Relaxed structures from a DFT study of interstitial H near the interface of amorphous Al2O3 on amorphous InGaZnO4

They can include metastable forms and reference structures, such as a clean host or a free molecule. Learned potentials proposed many of the starting structures, and made any amorphous part.

A periodic cell (Al52Ga20HIn20O158Zn20, charge +1), relaxed in r2SCAN:
271
Lattice="11 0 0 0 11 0 0 0 25.6374" pbc="T T T"
O 7.579 9.484 0.221
O 0.284 9.917 0.244
Ga 8.306 3.759 0.319
In 2.58 3.949 0.501
Zn 6.961 0.258 0.686
Zn 3.557 0.542 0.686
O 5.712 7.188 0.666
Ga 5.697 5.301 1.082
O 8.976 5.332 1.109
In 3.582 7.513 1.081
O 1.395 7.721 1.144
In 9.414 9.087 1.052
O 5.851 3.229 1.178
In 10.956 6.145 1.187
O 3.843 5.385 1.328
O 9.088 2.663 1.611
Zn 10.992 2.892 1.642
O 3.344 9.813 1.597
O 0.416 0.969 1.746
O 3.084 2.204 1.65
Zn 1.466 9.644 1.849
O 0.934 4.465 2.198
O 5.827 0.285 2.356
O 8.788 10.611 2.45
O 9.634 7.552 2.548
Ga 5.794 2.119 2.576
O 6.391 5.553 2.875
Zn 8.447 5.816 2.963
Ga 10.361 0.307 3.081
O 4.289 7.696 3.094
Ga 2.834 2.027 3.445
Zn 8.848 2.884 3.507
O 0.391 9.733 3.504
In 4.269 9.877 3.49
O 1.026 6.712 3.72
O 7.156 2.096 3.828
O 4.588 2.687 3.893
Zn 4.969 4.698 3.97
Ga 1.325 4.869 3.988
Ga 10.721 7.992 3.987
In 7.362 10.916 4.112
O 2.91 0.363 4.164
O 9.349 4.551 4.271
Zn 2.85 7.122 4.256
In 6.025 7.316 4.289
O 1.638 3.003 4.402
O 10.106 1.475 4.482
O 6.015 9.382 4.475
O 3.192 5.196 4.579
O 7.919 6.886 5.008
Zn 1.598 10.206 5.032
O 2.935 8.832 5.125
Ga 5.7 2.423 5.497
O 6.148 4.234 5.541
O 8.754 10.047 5.452
Zn 0.118 2.963 5.691
O 10.643 8.13 5.797
O 6.566 0.889 5.929
O 0.836 4.906 5.912
In 8.262 4.978 5.97
O 5.058 6.825 6.13
In 9.748 0.547 6.442
In 2.78 4.056 6.395
O 4.123 2.334 6.596
In 8.643 8.227 6.58
Zn 0.257 6.522 6.744
O 0.811 10.759 6.73
In 3.856 8.283 6.92
O 9.717 2.623 7.045
Zn 2.708 0.938 7.106
O 1.483 2.549 7.237
O 4.114 10.392 7.303
Zn 5.635 5.375 7.353
O 9.379 6.286 7.409
O 1.724 7.666 7.607
In 6.319 10.805 7.639
O 7.411 4.398 7.798
O 7.032 8.81 7.799
Ga 0.793 9.277 7.861
O 8.414 0.396 8.093
O 3.98 4.513 8.064
In 8.059 2.516 8.501
Ga 4.391 2.7 8.548
O 6.049 1.852 8.644
O 10.107 9.028 8.63
In 0.202 3.04 8.841
Zn 8.497 5.478 9.041
O 4.169 8.304 9.035
O 3.305 1.161 9.131
Ga 3.843 10.205 9.205
O 5.939 6.102 9.252
O 1.926 9.757 9.33
O 10.901 1.123 9.619
Zn 2.249 7.615 9.565
In 6.287 8.139 9.638
O 9.366 3.735 9.709
O 5.662 10.354 9.795
In 9.344 10.834 9.901
Zn 1.616 0.505 10.11
O 1.607 3.869 10.135
Ga 9.99 7.867 10.142
O 8.321 7.041 10.232
Ga 4.693 5.266 10.293
O 4.526 3.403 10.379
O 0.508 6.918 10.397
Zn 6.057 1.206 10.531
O 8.011 1.354 10.57
O 3.212 6.404 10.751
Ga 2.894 2.972 11.205
O 9.769 9.345 11.297
In 1.373 5.422 11.636
O 2.171 1.374 11.705
In 9.063 2.65 11.759
O 3.4 9.345 11.819
O 5.44 5.903 11.987
Zn 7.489 6.281 11.951
Ga 4.25 7.501 11.968
O 5.918 8.465 11.963
O 5.207 1.206 12.236
O 10.663 3.943 12.312
H 9.959 4.636 12.285
O 8.181 4.551 12.389
Zn 5.019 10.306 12.392
O 2.867 4.2 12.557
O 10.166 1.092 12.781
Ga 0.989 1.206 13.081
Ga 9.808 8.917 13.092
O 8.319 7.727 13.214
Ga 2.315 9.105 13.32
Zn 4.388 4.887 13.431
O 0.568 8.274 13.41
O 3.272 7.326 13.492
O 0.671 5.628 13.65
Ga 5.945 2.021 13.668
O 7.82 2.175 13.7
Ga 6.72 8.433 13.777
O 1.557 10.722 13.947
O 5.912 3.825 13.983
Al 7.763 4.081 14.05
O 6.276 10.19 14.059
Al 0.09 4.061 14.196
O 1.024 2.571 14.258
O 9.507 9.922 14.584
Al 0.688 7.007 14.663
In 9.323 1.042 14.79
O 9.428 3.837 14.861
O 7.472 5.596 15.027
O 3.167 9.227 15.085
O 5.752 7.614 15.224
O 4.158 5.694 15.334
Al 3.688 7.509 15.32
O 5.347 1.455 15.364
O 10.226 7.224 15.604
Al 2.003 10.413 15.693
Al 6.197 10.926 15.667
O 3.095 3.405 15.822
Al 5.85 5.707 15.842
O 2.015 6.792 15.755
Al 1.426 2.527 16.049
O 0.693 4.284 16.031
Al 2.494 5.06 16.081
Al 8.658 6.486 16.053
Al 9.853 8.967 16.058
O 7.841 0.311 16.214
O 2.26 1.009 16.291
O 10.548 1.889 16.403
Al 4.616 2.76 16.409
O 8.207 8.245 16.355
O 0.491 9.65 16.372
Al 9.783 3.549 16.686
O 5.765 4.104 16.766
O 5.547 9.754 16.796
Al 6.536 8.227 16.944
O 8.077 2.797 17.241
O 8.927 5.137 17.198
O 3.99 7.66 17.297
O 6.666 6.398 17.372
Al 7.285 4.316 17.64
O 2.741 10.158 17.655
Al 7.91 1.138 17.781
O 4.31 1.935 17.922
O 2.536 5.21 17.852
Al 4.207 9.31 17.853
O 1.541 2.591 18.044
Al 2.644 1.065 18.139
Al 0.992 9.581 18.093
Al 2.755 6.876 18.338
O 10.322 3.503 18.491
O 6.496 0.531 18.646
O 1.393 7.947 18.565
O 10.204 9.096 18.567
O 9.35 0.808 18.744
Al 10.91 1.795 18.679
Al 1.175 4.31 18.654
O 6.769 8.509 18.719
O 0.9 0.214 18.828
O 0.127 5.743 18.879
Al 9.468 5.046 19.224
Al 7.22 6.794 19.159
O 7.482 4.739 19.342
O 8.958 6.834 19.334
Al 10.712 7.435 19.281
Al 5.129 1.515 19.474
O 4.56 9.346 19.632
Al 9.488 10.3 19.665
Al 6.392 9.97 19.804
O 3.347 0.888 19.878
O 3.472 6.738 19.951
O 1.89 4.247 20.352
O 5.962 6.391 20.352
O 0.466 1.923 20.456
O 6 2.803 20.455
O 8.002 10.192 20.522
Al 0.994 0.201 20.728
Al 6.162 4.625 20.798
Al 4.854 7.764 20.751
O 2.081 9.76 20.849
O 5.572 0.355 20.879
O 9.791 4.704 20.949
O 0.125 7.473 21.006
Al 3.771 10.478 20.953
Al 2.963 5.479 21.07
O 10.46 10.376 21.087
Al 1.313 3.006 21.494
O 6.214 8.783 21.455
O 4.391 4.575 21.64
Al 6.607 1.659 21.828
Al 0.072 5.785 21.829
Al 1.677 8.176 21.783
O 3.626 8.246 22.014
Al 7.599 9.62 22.149
O 1.842 6.283 22.17
O 8.275 2.343 22.257
O 7.2 4.86 22.306
Al 8.882 4.198 22.398
O 1.015 0.476 22.539
O 2.708 2.459 22.505
O 0.455 3.986 22.652
O 3.879 10.936 22.765
Al 4.155 3.377 22.927
Al 10.619 10.248 22.88
O 6.987 0.103 23.014
O 9.071 9.081 22.996
O 5.622 2.406 23.134
O 9.793 5.943 23.095
Al 2.483 0.859 23.318
O 0.777 8.863 23.281
O 5.034 6.435 23.61
Al 4.152 7.904 23.643
Al 6.591 5.76 23.717
Al 9.287 7.466 23.771
Al 5.355 10.827 23.757
Al 8.717 1.73 23.88
O 10.011 0.537 24.191
O 9.323 3.548 24.212
O 7.588 7.168 24.2
Al 0.108 3.945 24.346
O 5.365 9.12 24.256
O 4.068 3.481 24.694
O 2.833 8.043 24.773
O 2.157 0.538 24.976
Al 5.722 2.647 25.028
Al 1.051 8.396 25.02
O 6.706 4.61 25.105
O 5.204 0.814 25.24
O 7.512 1.955 25.187
O 1 5.158 25.233
O 10.275 7.665 25.237
Al 6.565 8.222 25.21
O 0.595 2.582 25.352
Al 0.451 0.748 25.509

A periodic cell (Al52Ga20HIn20O158Zn20, charge +1), relaxed in r2SCAN:
271
Lattice="11 0 0 0 11 0 0 0 25.6374" pbc="T T T"
O 7.57 9.484 0.224
O 0.269 9.915 0.24
Ga 8.295 3.757 0.318
In 2.57 3.952 0.504
Zn 6.937 0.254 0.685
Zn 3.54 0.544 0.677
O 5.696 7.192 0.659
Ga 5.69 5.306 1.079
O 8.963 5.336 1.095
In 3.569 7.517 1.088
O 1.383 7.72 1.136
In 9.405 9.088 1.058
O 5.847 3.231 1.179
In 10.945 6.14 1.161
O 3.836 5.389 1.327
O 9.083 2.669 1.614
Zn 10.99 2.895 1.645
O 3.334 9.824 1.609
O 0.402 0.968 1.744
O 3.085 2.201 1.653
Zn 1.456 9.645 1.841
O 0.932 4.481 2.182
O 5.825 0.293 2.363
O 9.646 7.543 2.54
O 8.79 10.6 2.472
Ga 5.792 2.125 2.581
O 6.392 5.563 2.868
Zn 8.447 5.817 2.953
Ga 10.363 0.306 3.094
O 4.29 7.707 3.098
Ga 2.844 2.029 3.45
Zn 8.855 2.884 3.514
O 0.4 9.734 3.504
In 4.263 9.889 3.502
O 1.056 6.717 3.732
O 7.154 2.109 3.836
O 4.595 2.695 3.906
Zn 4.984 4.705 3.973
Ga 1.339 4.875 3.983
Ga 10.737 7.984 3.975
In 7.37 10.931 4.134
O 2.915 0.379 4.21
O 9.364 4.56 4.26
Zn 2.876 7.123 4.29
In 6.032 7.333 4.29
O 1.617 3.012 4.351
O 10.098 1.47 4.497
O 6.017 9.4 4.479
O 3.207 5.189 4.591
O 7.926 6.903 5.004
Zn 1.587 10.193 5.049
O 2.948 8.841 5.143
Ga 5.739 2.447 5.507
O 6.177 4.262 5.542
O 8.752 10.072 5.488
Zn 0.144 2.942 5.661
O 10.651 8.138 5.779
O 0.864 4.91 5.931
O 6.615 0.924 5.965
In 8.295 5.002 5.964
O 5.048 6.834 6.122
In 2.813 4.083 6.425
In 9.756 0.549 6.494
O 4.176 2.383 6.62
In 8.658 8.244 6.582
Zn 0.292 6.551 6.737
O 0.808 10.759 6.741
In 3.881 8.307 6.94
Zn 2.787 0.942 7.061
O 9.752 2.633 7.05
O 1.533 2.522 7.169
Zn 5.674 5.395 7.338
O 4.163 10.411 7.307
O 9.404 6.319 7.392
O 1.732 7.698 7.632
In 6.371 10.839 7.679
O 7.454 4.426 7.797
O 7.042 8.828 7.793
Ga 0.8 9.312 7.907
O 4.026 4.536 8.114
O 8.447 0.43 8.178
In 8.096 2.567 8.537
Ga 4.411 2.705 8.596
O 6.081 1.892 8.685
O 10.119 9.073 8.67
In 0.247 3.036 8.758
Zn 8.541 5.538 9.022
O 3.336 1.164 9.111
O 4.201 8.336 9.053
O 5.957 6.132 9.223
Ga 3.887 10.234 9.214
O 1.96 9.78 9.351
O 10.952 1.15 9.593
Zn 2.253 7.666 9.593
In 6.32 8.161 9.645
O 9.476 3.843 9.667
O 5.708 10.39 9.825
O 1.698 3.86 9.996
In 9.364 10.958 10.041
Zn 1.668 0.551 10.096
Ga 4.649 5.284 10.185
O 8.317 7.078 10.24
Ga 9.968 7.938 10.174
O 4.508 3.423 10.434
O 0.481 6.969 10.437
Zn 6.131 1.261 10.579
O 8.076 1.563 10.599
O 3.181 6.39 10.712
Ga 2.868 3.026 11.254
O 9.756 9.395 11.354
In 1.212 5.316 11.477
O 2.201 1.4 11.71
In 9.254 2.893 11.711
O 3.406 9.315 11.806
O 5.428 5.891 11.923
Zn 7.464 6.276 11.933
Ga 4.253 7.483 11.919
O 5.936 8.445 11.957
O 5.201 1.202 12.237
O 0.018 3.755 12.328
Zn 5.022 10.296 12.38
O 8.278 4.631 12.458
O 2.732 4.292 12.604
O 10.114 1.077 12.712
Ga 0.94 1.188 13.011
O 8.353 7.735 13.243
Ga 9.796 8.986 13.162
H 10.136 5.844 13.3
Ga 2.301 9.039 13.296
Zn 4.355 4.929 13.366
O 3.292 7.29 13.454
O 0.528 8.243 13.474
Ga 5.92 2.049 13.661
O 7.769 2.186 13.695
O 10.993 5.728 13.749
Ga 6.73 8.415 13.778
O 1.552 10.686 13.856
O 5.888 3.874 13.971
O 6.269 10.166 14.049
Al 7.771 4.052 14.051
Al 0.072 3.914 14.15
O 0.958 2.395 14.342
O 9.522 9.962 14.673
In 9.3 1.093 14.759
Al 0.531 7.064 14.803
O 9.421 3.649 14.88
O 7.523 5.568 15.041
O 3.125 9.183 15.071
O 5.73 7.571 15.194
O 4.148 5.665 15.329
Al 3.671 7.47 15.278
O 5.341 1.446 15.35
O 1.984 6.7 15.622
Al 1.973 10.417 15.598
Al 6.193 10.914 15.648
O 3.108 3.356 15.809
Al 5.858 5.646 15.772
O 0.744 4.267 15.906
O 10.183 7.283 15.862
Al 2.503 5.008 16.049
Al 1.44 2.486 16.072
O 7.825 0.319 16.211
Al 8.574 6.525 16.177
Al 9.798 9.044 16.235
O 2.279 0.963 16.294
O 8.115 8.309 16.331
O 0.522 9.653 16.344
Al 4.62 2.728 16.409
O 10.554 1.853 16.519
Al 9.735 3.489 16.708
O 5.759 4.083 16.755
O 5.507 9.745 16.768
Al 6.464 8.211 16.914
O 8.921 5.09 17.206
O 8.05 2.773 17.284
O 6.709 6.376 17.323
O 3.956 7.64 17.277
Al 7.263 4.297 17.645
O 2.76 10.154 17.712
Al 7.879 1.109 17.789
O 2.503 5.202 17.82
O 4.317 1.919 17.927
Al 4.203 9.287 17.858
O 1.562 2.581 18.029
Al 1.032 9.587 18.048
Al 2.657 1.039 18.137
Al 2.735 6.856 18.335
O 10.147 9.102 18.427
O 10.336 3.5 18.488
O 1.365 7.939 18.522
O 6.471 0.493 18.649
Al 10.892 1.765 18.602
O 9.318 0.792 18.749
Al 1.169 4.286 18.659
O 6.695 8.472 18.699
O 0.874 0.192 18.808
O 0.126 5.731 18.875
Al 7.192 6.775 19.147
Al 9.46 5.039 19.192
Al 10.698 7.426 19.22
O 7.454 4.748 19.339
O 8.941 6.839 19.258
Al 5.119 1.499 19.482
O 4.541 9.33 19.644
Al 9.475 10.275 19.63
Al 6.369 9.944 19.801
O 3.336 0.887 19.888
O 3.444 6.725 19.946
O 1.881 4.229 20.348
O 5.934 6.38 20.345
O 0.452 1.91 20.417
O 5.99 2.794 20.454
O 7.995 10.129 20.494
Al 0.973 0.195 20.699
Al 6.143 4.617 20.802
Al 4.833 7.753 20.753
O 2.065 9.752 20.836
O 5.566 0.342 20.884
O 9.753 4.724 20.925
O 0.098 7.488 20.956
Al 3.752 10.47 20.951
Al 2.939 5.467 21.072
O 10.452 10.34 21.05
Al 1.281 2.985 21.479
O 6.195 8.766 21.46
O 4.37 4.567 21.643
Al 6.596 1.655 21.829
Al 0.034 5.798 21.792
Al 1.651 8.174 21.763
O 3.599 8.23 22.012
O 1.797 6.28 22.145
Al 7.584 9.608 22.138
O 8.264 2.342 22.254
O 7.185 4.856 22.305
Al 8.874 4.199 22.39
O 0.989 0.472 22.513
O 2.678 2.458 22.509
O 0.401 3.964 22.625
O 3.858 10.93 22.761
Al 4.133 3.365 22.928
Al 10.601 10.24 22.857
O 6.979 0.097 23.003
O 9.058 9.08 22.986
O 5.602 2.395 23.131
O 9.774 5.953 23.073
Al 2.455 0.85 23.305
O 0.759 8.856 23.266
O 5.02 6.437 23.602
Al 4.138 7.907 23.642
Al 6.575 5.76 23.714
Al 5.342 10.831 23.747
Al 9.272 7.467 23.767
Al 8.708 1.732 23.878
O 9.999 0.534 24.179
O 9.308 3.551 24.212
O 7.574 7.17 24.196
Al 0.098 3.933 24.33
O 5.355 9.124 24.25
O 4.055 3.477 24.694
O 2.823 8.053 24.773
O 2.136 0.53 24.965
Al 5.711 2.648 25.028
Al 1.038 8.398 25.012
O 6.689 4.61 25.101
O 5.192 0.811 25.236
O 7.501 1.954 25.184
O 0.994 5.151 25.208
O 10.263 7.665 25.23
Al 6.553 8.227 25.206
O 0.58 2.577 25.348
Al 0.433 0.746 25.507

A periodic cell (Al52Ga20HIn20O158Zn20, charge +1), relaxed in r2SCAN:
271
Lattice="11 0 0 0 11 0 0 0 25.6374" pbc="T T T"
O 7.57 9.486 0.229
O 0.279 9.925 0.249
Ga 8.3 3.762 0.314
In 2.574 3.955 0.501
Zn 6.949 0.26 0.686
Zn 3.549 0.549 0.687
O 5.701 7.192 0.662
Ga 5.693 5.306 1.076
O 8.968 5.34 1.095
In 3.576 7.518 1.088
O 1.391 7.727 1.147
In 9.41 9.097 1.052
O 5.85 3.239 1.175
In 10.949 6.15 1.171
O 3.839 5.389 1.331
O 9.09 2.673 1.606
Zn 10.994 2.907 1.644
O 3.34 9.83 1.616
O 0.416 0.983 1.747
O 3.093 2.209 1.657
Zn 1.464 9.651 1.849
O 0.934 4.487 2.19
O 5.83 0.301 2.364
O 9.646 7.558 2.541
O 8.791 10.62 2.451
Ga 5.79 2.134 2.575
O 6.394 5.567 2.866
Zn 8.447 5.832 2.949
Ga 10.364 0.317 3.082
O 4.288 7.71 3.098
Ga 2.844 2.034 3.451
Zn 8.855 2.899 3.502
O 0.399 9.747 3.506
In 4.26 9.892 3.509
O 1.044 6.726 3.738
O 7.156 2.124 3.827
O 4.596 2.704 3.9
Zn 4.979 4.715 3.963
Ga 1.335 4.883 3.986
Ga 10.731 8 3.979
In 7.365 10.933 4.108
O 2.915 0.386 4.215
O 9.372 4.569 4.25
Zn 2.867 7.133 4.281
In 6.031 7.337 4.283
O 1.63 3.021 4.366
O 10.105 1.488 4.48
O 6.017 9.402 4.475
O 3.206 5.202 4.588
O 7.93 6.912 4.985
O 2.946 8.847 5.143
Zn 1.588 10.2 5.053
O 8.759 10.066 5.444
Ga 5.747 2.454 5.487
O 6.178 4.269 5.534
Zn 0.152 2.956 5.668
O 10.659 8.158 5.786
O 6.602 0.916 5.934
O 0.864 4.916 5.93
In 8.294 5.011 5.947
O 5.057 6.841 6.12
In 9.761 0.551 6.442
In 2.815 4.089 6.414
O 4.18 2.386 6.606
In 8.658 8.25 6.568
Zn 0.289 6.554 6.732
O 0.801 10.761 6.745
In 3.872 8.3 6.941
O 9.771 2.628 7.046
Zn 2.781 0.945 7.069
O 1.543 2.534 7.183
Zn 5.689 5.404 7.328
O 4.153 10.408 7.305
O 9.402 6.322 7.36
O 1.732 7.695 7.619
In 6.357 10.839 7.649
O 7.466 4.437 7.788
O 7.043 8.838 7.771
Ga 0.785 9.3 7.902
O 8.453 0.427 8.114
O 4.031 4.551 8.098
In 8.114 2.567 8.497
O 6.106 1.884 8.641
Ga 4.437 2.703 8.552
O 10.118 9.047 8.698
In 0.262 3.042 8.779
Zn 8.578 5.561 9.003
O 3.347 1.17 9.109
O 4.201 8.325 9.052
O 5.971 6.135 9.22
Ga 3.878 10.218 9.213
O 1.951 9.774 9.339
Zn 2.204 7.62 9.579
In 6.334 8.168 9.623
O 10.961 1.176 9.654
O 9.467 3.842 9.654
O 5.705 10.396 9.807
In 9.395 10.893 9.926
O 1.695 3.874 10.031
Zn 1.679 0.536 10.106
Ga 4.627 5.288 10.14
O 8.328 7.103 10.231
Ga 10.003 7.939 10.294
O 4.569 3.418 10.369
O 0.469 6.885 10.395
Zn 6.15 1.268 10.536
O 8.103 1.491 10.558
O 3.169 6.388 10.703
Ga 2.946 3.008 11.188
O 9.904 9.469 11.367
In 1.198 5.275 11.574
O 2.28 1.387 11.707
In 9.18 2.854 11.665
Zn 7.38 6.146 11.802
O 3.407 9.364 11.753
O 5.398 5.877 11.888
Ga 4.245 7.482 11.861
O 5.893 8.477 11.91
O 5.24 1.232 12.203
O 0.027 3.382 12.333
Zn 5.039 10.334 12.284
O 8.218 4.551 12.4
O 2.814 4.218 12.559
O 10.187 0.832 12.783
Ga 0.933 1.505 12.918
O 8.073 7.58 13.101
Ga 10.578 9.916 13.079
Ga 2.403 9.075 13.28
Zn 4.369 4.92 13.38
O 0.662 8.32 13.355
O 0.401 5.586 13.516
O 3.4 7.357 13.465
Ga 5.941 2.042 13.657
O 7.81 2.164 13.686
H 8.707 7.236 13.742
Ga 6.573 8.419 13.742
O 1.35 10.712 13.782
O 5.906 3.856 13.965
Al 7.774 4.059 14.039
O 6.199 10.176 14.046
Al 0.061 3.964 14.129
O 0.987 2.472 14.405
Al 0.589 6.974 14.518
O 9.473 9.97 14.545
In 9.264 1.112 14.854
O 9.421 3.712 14.863
O 7.495 5.567 15.044
O 3.09 9.254 15.058
O 5.725 7.598 15.241
O 5.319 1.468 15.343
O 4.133 5.681 15.334
Al 3.642 7.496 15.305
O 10.109 7.197 15.454
O 1.944 6.738 15.586
Al 1.87 10.423 15.581
Al 6.143 10.924 15.65
O 3.071 3.391 15.846
Al 5.838 5.676 15.814
Al 9.807 8.946 15.929
O 0.654 4.27 16.027
Al 1.426 2.505 16.122
Al 2.448 5.049 16.056
O 7.781 0.305 16.218
Al 8.589 6.479 16.156
O 2.228 0.952 16.282
O 0.434 9.614 16.342
Al 4.595 2.751 16.419
O 8.192 8.269 16.356
O 10.533 1.854 16.514
Al 9.814 3.547 16.697
O 5.752 4.095 16.775
O 5.502 9.745 16.786
Al 6.516 8.24 16.931
O 8.937 5.104 17.219
O 8.071 2.77 17.252
O 6.715 6.397 17.336
O 3.918 7.651 17.265
Al 7.28 4.277 17.645
O 2.708 10.135 17.706
Al 7.877 1.114 17.794
O 2.488 5.221 17.826
O 4.29 1.897 17.917
Al 4.171 9.293 17.854
O 1.548 2.572 18.048
Al 2.623 1.008 18.144
Al 0.958 9.565 18.077
Al 2.727 6.864 18.353
O 10.329 3.501 18.511
O 1.362 7.925 18.544
Al 10.877 1.77 18.644
O 10.205 9.089 18.621
O 6.465 0.505 18.657
Al 1.161 4.295 18.666
O 6.733 8.492 18.709
O 0.865 0.201 18.82
O 9.309 0.795 18.767
O 0.119 5.734 18.919
Al 9.46 5.034 19.235
Al 7.203 6.783 19.155
O 7.462 4.727 19.34
O 8.941 6.822 19.316
Al 10.697 7.433 19.297
Al 5.1 1.492 19.481
O 4.542 9.323 19.636
Al 9.47 10.292 19.684
Al 6.368 9.953 19.809
O 3.326 0.868 19.889
O 3.456 6.725 19.953
O 5.941 6.378 20.339
O 0.453 1.917 20.442
O 1.895 4.229 20.35
O 5.978 2.788 20.453
O 7.979 10.163 20.526
Al 0.969 0.199 20.725
Al 6.145 4.612 20.796
Al 4.839 7.751 20.755
O 5.552 0.337 20.89
O 2.049 9.749 20.854
O 9.764 4.703 20.962
O 0.098 7.471 21.025
Al 3.744 10.453 20.962
Al 2.95 5.468 21.078
O 10.432 10.392 21.109
Al 1.302 2.989 21.488
O 6.199 8.761 21.464
O 4.382 4.57 21.645
Al 6.591 1.646 21.827
Al 0.055 5.777 21.835
Al 1.653 8.174 21.79
O 3.609 8.249 22.013
O 1.827 6.28 22.168
Al 7.583 9.606 22.155
O 8.257 2.338 22.259
O 7.181 4.856 22.304
Al 8.859 4.188 22.403
O 1.003 0.482 22.54
O 2.7 2.455 22.507
O 0.451 3.981 22.644
O 3.861 10.925 22.772
Al 4.145 3.37 22.928
Al 10.606 10.253 22.89
O 6.978 0.097 23.016
O 9.058 9.08 23.007
O 5.608 2.394 23.135
O 9.786 5.936 23.111
Al 2.471 0.857 23.319
O 0.766 8.868 23.289
O 5.021 6.442 23.602
Al 4.143 7.913 23.643
Al 6.576 5.765 23.712
Al 9.279 7.464 23.776
Al 5.343 10.832 23.757
Al 8.705 1.726 23.881
O 10.001 0.539 24.201
O 9.315 3.542 24.208
O 7.577 7.17 24.199
Al 0.101 3.949 24.337
O 5.359 9.124 24.258
O 4.062 3.484 24.695
O 2.83 8.055 24.779
O 2.149 0.542 24.98
Al 5.715 2.649 25.027
Al 1.046 8.405 25.025
O 6.697 4.613 25.098
O 5.197 0.816 25.244
O 7.503 1.957 25.189
O 0.997 5.163 25.221
O 10.269 7.672 25.241
Al 6.558 8.226 25.21
O 0.592 2.592 25.352
Al 0.445 0.758 25.514
